Relaxed crystal structures

Si5O(PO4)6 (R-3), relaxed in r2SCAN+rVV10:
{"group": "R-3", "cell": {"a": 7.822, "c": 24.176}, "sites": [["Si", "3a", 0, 0, 0], ["Si", "6c", 0, 0, 0.1793], ["Si", "6c", 0, 0, 0.4341], ["P", "18f", 0.02, 0.2864, 0.9076], ["O", "3b", 0, 0, 0.5], ["O", "18f", 0.0257, 0.8207, 0.4099], ["O", "18f", 0.0671, 0.2109, 0.9595], ["O", "18f", 0.0843, 0.8769, 0.779], ["O", "18f", 0.0861, 0.8716, 0.1368]]}

SiO2 (P3121), relaxed in r2SCAN+rVV10:
{"group": "P3_121", "cell": {"a": 4.868, "c": 5.377}, "sites": [["Si", "3a", 0.464, 0, "1/3"], ["O", "6c", 0.4106, 0.2773, 0.222]]}

SiO2 (R-3m), relaxed in r2SCAN+rVV10:
{"group": "R-3m", "cell": {"a": 13.614, "c": 14.749}, "sites": [["Si", "36i", 1.0002, 0.2281, 0.1052], ["O", "18h", 0.901, 0.099, 0.1234], ["O", "18g", 0.3521, 0, 0.5], ["O", "18h", 0.1198, 0.2396, 0.1321], ["O", "18f", 0.2602, 0, 0]]}

SiO2 (Cmc21), relaxed in r2SCAN+rVV10:
{"group": "Cmc2_1", "cell": {"a": 14.017, "b": 17.178, "c": 4.99}, "sites": [["Si", "8b", 0.2955, 0.0486, 0.25], ["Si", "8b", 0.206, 0.2114, 0.2499], ["Si", "4a", 0, 0.2747, 0.2807], ["Si", "4a", 0, 0.3793, 0.7803], ["O", "4a", 0, 0.3032, 0.5894], ["O", "4a", 0, 0.3508, 0.0892], ["O", "8b", 0.0925, 0.222, 0.2232], ["O", "8b", 0.4074, 0.0685, 0.22], ["O", "8b", 0.2321, 0.1232, 0.1704], ["O", "8b", 0.24, 0.2283, 0.5533], ["O", "8b", 0.271, 0.023, 0.5528]]}

SiP2O7 (P63/m), relaxed in r2SCAN+rVV10:
{"group": "P6_3/m", "cell": {"a": 4.688, "c": 12.025}, "sites": [["Si", "2b", 0, 0, 0], ["P", "4f", "1/3", "2/3", 0.1201], ["O", "2c", "1/3", "2/3", 0.25], ["O", "12i", 0.2713, 0.3294, 0.0861]]}

Si2O(PO4)2 (P1), relaxed in r2SCAN+rVV10:
{"group": "P1", "cell": {"a": 4.719, "b": 8.077, "c": 8.957, "alpha": 107.68, "beta": 90.03, "gamma": 90.07}, "sites": [["Si", "1a", 0, 0, 0], ["Si", "1a", 0.4983, 0.5055, 0.017], ["Si", "1a", 0.0678, 0.3685, 0.5099], ["Si", "1a", 0.5664, 0.1367, 0.5071], ["P", "1a", -0.0009, 0.3907, 0.1814], ["P", "1a", 0.4974, 0.8977, 0.1756], ["P", "1a", 0.0008, 0.6079, 0.8415], ["P", "1a", 0.4985, 0.1149, 0.8357], ["O", "1a", 0.1059, 0.205, 0.1231], ["O", "1a", 0.6995, 1.0139, 0.1216], ["O", "1a", 0.1941, 0.9072, 0.123], ["O", "1a", 0.6025, 0.7122, 0.1366], ["O", "1a", 0.1992, 0.5162, 0.1387], ["O", "1a", 0.6935, 0.4098, 0.137], ["O", "1a", 0.8954, 0.7934, 0.8805], ["O", "1a", 0.2988, -0.0106, 0.8783], ["O", "1a", 0.8045, 0.0958, 0.8798], ["O", "1a", 0.3921, 0.3006, 0.8944], ["O", "1a", 0.7988, 0.4918, 0.8957], ["O", "1a", 0.3043, 0.5981, 0.8938], ["O", "1a", -0.0025, 0.4416, 0.3649], ["O", "1a", 1.0001, 0.5364, 0.6579], ["O", "1a", 0.4931, 0.9695, 0.3592], ["O", "1a", 0.4922, 0.0642, 0.6521], ["O", "1a", 0.3932, 0.3094, 0.5085], ["O", "1a", 0.8922, 0.1961, 0.5086]]}

Si3O3(PO4)2 (P-1), relaxed in r2SCAN+rVV10:
{"group": "P-1", "cell": {"a": 4.745, "b": 8.136, "c": 11.445, "alpha": 103.53, "beta": 88.27, "gamma": 90.02}, "sites": [["Si", "2i", 0.7514, 0.7496, 0.9992], ["Si", "2i", 0.8155, 0.0659, 0.3684], ["Si", "2i", 0.3133, 0.8452, 0.3686], ["P", "2i", 0.7387, 0.1276, 0.1302], ["P", "2i", 0.2406, 0.6269, 0.1299], ["O", "2i", 0.844, 0.9457, 0.0921], ["O", "2i", 0.4448, 0.7499, 0.0916], ["O", "2i", 0.9401, 0.6483, 0.0939], ["O", "2i", 0.3432, 0.4456, 0.0927], ["O", "2i", 0.9426, 0.2504, 0.0926], ["O", "2i", 0.4382, 0.1481, 0.0943], ["O", "2i", 0.73, 0.1733, 0.2719], ["O", "2i", 0.2359, 0.6727, 0.2716], ["O", "2i", 0.1419, 0.0085, 0.3493], ["O", "2i", 0.6411, 0.8918, 0.3563], ["O", "2i", 0.7588, 0.1885, 0.5001]]}

Si4O5(PO4)2 (P1), relaxed in r2SCAN+rVV10:
{"group": "P1", "cell": {"a": 4.768, "b": 8.124, "c": 14.152, "alpha": 100.98, "beta": 89.96, "gamma": 89.97}, "sites": [["Si", "1a", 0.75, 0.75, 0], ["Si", "1a", 0.2489, 0.251, 0.0021], ["Si", "1a", 0.8264, 0.0472, 0.2994], ["Si", "1a", 0.3261, 0.819, 0.2993], ["Si", "1a", 0.6951, 0.1085, 0.501], ["Si", "1a", 0.1953, 0.8921, 0.501], ["Si", "1a", 0.8255, 0.1818, 0.7024], ["Si", "1a", 0.3261, 0.9533, 0.7023], ["P", "1a", 0.7482, 0.1197, 0.1054], ["P", "1a", 0.2485, 0.6196, 0.1047], ["P", "1a", 0.2503, 0.8814, 0.8969], ["P", "1a", 0.7505, 0.3813, 0.8974], ["O", "1a", 0.8494, 0.9398, 0.0747], ["O", "1a", 0.4514, 0.7443, 0.0745], ["O", "1a", 0.9473, 0.6428, 0.0752], ["O", "1a", 0.3491, 0.4404, 0.0755], ["O", "1a", 0.9508, 0.2445, 0.0761], ["O", "1a", 0.4468, 0.143, 0.0764], ["O", "1a", 0.1494, 0.0611, 0.9279], ["O", "1a", 0.5467, 0.2569, 0.9272], ["O", "1a", 0.0514, 0.3583, 0.9275], ["O", "1a", 0.6496, 0.5605, 0.9263], ["O", "1a", 0.0478, 0.7564, 0.9258], ["O", "1a", 0.5521, 0.8585, 0.926], ["O", "1a", 0.7473, 0.1566, 0.2187], ["O", "1a", 0.2501, 0.6562, 0.2181], ["O", "1a", 0.7511, 0.3445, 0.784], ["O", "1a", 0.2473, 0.8447, 0.7835], ["O", "1a", 0.1469, 0.9839, 0.2885], ["O", "1a", 0.647, 0.8758, 0.2907], ["O", "1a", 0.1462, 0.1246, 0.7109], ["O", "1a", 0.6463, 0.017, 0.7133], ["O", "1a", 0.7752, 0.1713, 0.4026], ["O", "1a", 0.2705, 0.7634, 0.4022], ["O", "1a", 0.7697, 0.2375, 0.5996], ["O", "1a", 0.2753, 0.829, 0.5993], ["O", "1a", 0.3636, 0.0664, 0.5001], ["O", "1a", 0.8638, 0.9343, 0.502]]}

Si4O5(PO4)2 (P1), relaxed in r2SCAN:
{"group": "P1", "cell": {"a": 4.808, "b": 8.195, "c": 14.182, "alpha": 101.13, "beta": 89.96, "gamma": 89.99}, "sites": [["Si", "1a", 0.75, 0.75, 0], ["Si", "1a", 0.249, 0.2514, 0.0036], ["Si", "1a", 0.8208, 0.0468, 0.3003], ["Si", "1a", 0.3204, 0.8203, 0.3], ["Si", "1a", 0.6953, 0.1077, 0.5018], ["Si", "1a", 0.1955, 0.8932, 0.5016], ["Si", "1a", 0.8199, 0.1809, 0.7032], ["Si", "1a", 0.3203, 0.9541, 0.703], ["P", "1a", 0.7484, 0.1194, 0.106], ["P", "1a", 0.2484, 0.6204, 0.1049], ["P", "1a", 0.2501, 0.8821, 0.8977], ["P", "1a", 0.7507, 0.381, 0.8987], ["O", "1a", 0.8426, 0.94, 0.0745], ["O", "1a", 0.4544, 0.7408, 0.0743], ["O", "1a", 0.9511, 0.6463, 0.075], ["O", "1a", 0.3419, 0.4412, 0.0768], ["O", "1a", 0.9542, 0.2411, 0.0775], ["O", "1a", 0.4508, 0.1468, 0.0775], ["O", "1a", 0.1563, 0.0614, 0.9295], ["O", "1a", 0.5437, 0.2609, 0.9289], ["O", "1a", 0.0476, 0.3553, 0.9291], ["O", "1a", 0.6568, 0.5601, 0.9266], ["O", "1a", 0.0447, 0.7602, 0.926], ["O", "1a", 0.5483, 0.8551, 0.9262], ["O", "1a", 0.7474, 0.1548, 0.2193], ["O", "1a", 0.2493, 0.6587, 0.2181], ["O", "1a", 0.7513, 0.3425, 0.7854], ["O", "1a", 0.2464, 0.8468, 0.7844], ["O", "1a", 0.1372, 0.9816, 0.2896], ["O", "1a", 0.6371, 0.8791, 0.2916], ["O", "1a", 0.1364, 0.1216, 0.7114], ["O", "1a", 0.6364, 0.0198, 0.7138], ["O", "1a", 0.7722, 0.1703, 0.4035], ["O", "1a", 0.2675, 0.7649, 0.4028], ["O", "1a", 0.7667, 0.2364, 0.6006], ["O", "1a", 0.2723, 0.8303, 0.5998], ["O", "1a", 0.3674, 0.0642, 0.501], ["O", "1a", 0.8675, 0.9368, 0.5026]]}

Si3O3(PO4)2 (P1), relaxed in r2SCAN+rVV10:
{"group": "P1", "cell": {"a": 4.748, "b": 7.907, "c": 11.366, "alpha": 103.19, "beta": 90.09, "gamma": 89.98}, "sites": [["Si", "1a", 0.75, 0.75, 0], ["Si", "1a", 0.2491, 0.2497, -0.001], ["Si", "1a", 0.8042, 0.0859, 0.3888], ["Si", "1a", 0.3044, 0.8412, 0.3891], ["Si", "1a", 0.8059, 0.4141, 0.6093], ["Si", "1a", 0.3057, 0.6587, 0.6093], ["P", "1a", 0.7484, 0.128, 0.131], ["P", "1a", 0.2474, 0.6318, 0.1317], ["P", "1a", 0.2525, 0.8676, 0.8677], ["P", "1a", 0.7492, 0.3722, 0.8677], ["O", "1a", 0.8623, 0.9447, 0.0909], ["O", "1a", 0.4478, 0.7594, 0.0941], ["O", "1a", 0.9419, 0.6441, 0.095], ["O", "1a", 0.3562, 0.4474, 0.0932], ["O", "1a", 0.9489, 0.2555, 0.0944], ["O", "1a", 0.4448, 0.1441, 0.0933], ["O", "1a", 0.1423, 0.0518, 0.905], ["O", "1a", 0.549, 0.2442, 0.9037], ["O", "1a", 0.0534, 0.3553, 0.9045], ["O", "1a", 0.6368, 0.5556, 0.9092], ["O", "1a", 0.052, 0.7406, 0.906], ["O", "1a", 0.5578, 0.8559, 0.905], ["O", "1a", 0.7433, 0.1684, 0.2726], ["O", "1a", 0.2473, 0.6812, 0.2735], ["O", "1a", 0.1212, 0.0137, 0.3894], ["O", "1a", 0.6211, 0.9148, 0.3921], ["O", "1a", 0.7488, 0.2497, 0.4994], ["O", "1a", 0.2445, 0.7511, 0.4998], ["O", "1a", 0.1229, 0.4859, 0.6078], ["O", "1a", 0.6226, 0.5852, 0.6058], ["O", "1a", 0.7461, 0.3332, 0.7261], ["O", "1a", 0.2502, 0.8169, 0.726]]}

Si3O3(PO4)2 (P-3c1), relaxed in r2SCAN+rVV10:
{"group": "P-3c1", "cell": {"a": 4.77, "c": 20.608}, "sites": [["Si", "2b", 0, 0, 0], ["Si", "4d", "1/3", "2/3", 0.223], ["P", "4d", "1/3", "2/3", 0.0697], ["O", "4d", "1/3", "2/3", 0.1453], ["O", "6f", 0.3712, 0, 0.25], ["O", "12g", 0.2602, 0.3303, 0.0499]]}
